Relaxed crystal structures

Ti2W4Ni3B6 (Immm), relaxed in r2SCAN:
{"group": "Immm", "cell": {"a": 7.034, "b": 4.55, "c": 9.578}, "sites": [["Ni", "2a", 0, 0, 0], ["Ni", "4i", 0, 0, 0.3385], ["Ti", "4f", 0.2034, 0.5, 0], ["W", "8m", 0.2969, 0, 0.1682], ["B", "4h", 0, 0.3039, 0.5], ["B", "8l", 0, 0.2974, 0.1668]]}

TiWFe2B2 (P-62m), relaxed in r2SCAN:
{"group": "P-62m", "cell": {"a": 5.904, "c": 6.169}, "sites": [["Ti", "3f", 0.5882, 0, 0], ["W", "3g", 0.5907, 0, 0.5], ["Fe", "6i", 0.2455, 0, 0.2529], ["B", "1a", 0, 0, 0], ["B", "1b", 0, 0, 0.5], ["B", "4h", "1/3", "2/3", 0.2527]]}

TiWFe2B2 (P-62m), no spin, relaxed in r2SCAN:
{"group": "P-62m", "cell": {"a": 5.837, "c": 6.173}, "sites": [["Ti", "3f", 0.5866, 0, 0], ["W", "3g", 0.5905, 0, 0.5], ["Fe", "6i", 0.2424, 0, 0.2471], ["B", "1a", 0, 0, 0], ["B", "1b", 0, 0, 0.5], ["B", "4h", "1/3", "2/3", 0.2526]]}

Ti2W4Ni3B6 (Immm), relaxed in r2SCAN:
{"group": "Immm", "cell": {"a": 21.144, "b": 4.549, "c": 3.187}, "sites": [["Ni", "2a", 0, 0, 0], ["Ni", "4e", 0.3333, 0, 0], ["W", "4f", 0.0674, 0.5, 0], ["W", "4f", 0.2654, 0.5, 0], ["Ti", "4f", 0.4014, 0.5, 0], ["B", "4h", 0, 0.3006, 0.5], ["B", "8n", 0.1666, 0.2009, 0]]}
